Relaxed point defects in AgSbTe (C2/m)

Each is one defect in a periodic cell, named by the atoms that it adds and removes. Nearby atoms may have rearranged, and its site needn't be the most stable one. Unless it was free, the lattice is the bulk crystal's, which may come from another functional.

One Te vacancy (Ag16Sb16Te15), relaxed in r2SCAN+rVV10:
47
Lattice="7.79 -9.1579 0.0212 -7.8126 0 9.3523 15.6252 -18.3159 -18.7045" pbc="T T T"
Ag 21.117 -25.193 -18.097
Sb 14.461 -18.316 -14.752
Sb 18.193 -25.206 -14.732
Sb 17.022 -22.904 -13.267
Sb 13.243 -20.549 -13.23
Sb 13.243 -16.082 -13.23
Te 15.135 -20.58 -11.054
Te 11.14 -18.316 -11.139
Te 11.152 -13.601 -11.124
Ag 13.941 -18.316 -9.984
Ag 14.146 -22.878 -9.945
Ag 10.271 -15.972 -9.924
Ag 9.271 -13.61 -8.865
Ag 9.278 -18.316 -8.767
Ag 13.143 -20.63 -8.693
Ag 13.143 -16.002 -8.693
Te 8.351 -15.964 -7.61
Te 12.274 -22.948 -7.487
Te 12.227 -18.316 -7.486
Te 8.298 -11.497 -7.39
Sb 10.236 -20.574 -5.433
Sb 10.236 -16.058 -5.433
Sb 6.431 -13.709 -5.384
Sb 6.426 -9.158 -5.42
Sb 9.094 -18.316 -3.898
Sb 9.209 -13.727 -3.915
Sb 5.248 -11.418 -3.936
Sb 5.248 -6.898 -3.936
Te 7.268 -11.474 -1.877
Te 3.34 -4.715 -1.771
Te 7.323 -16.052 -1.702
Ag 6.392 -9.158 -0.67
Ag 6.333 -13.754 -0.593
Ag 2.706 -11.234 -0.455
Ag 2.706 -7.082 -0.455
Ag 1.459 -4.706 0.487
Ag 5.492 -11.438 0.608
Ag 0.993 -9.158 0.555
Te 3.933 -9.158 0.976
Te 0.539 -2.352 1.742
Te 4.461 -13.684 1.865
Te 0.485 -6.819 1.962
Sb 2.568 -11.426 3.972
Sb -1.381 -4.606 3.968
Sb 1.386 -9.158 5.435
Te -0.545 -6.842 7.475
Ag -5.354 -2.343 8.78
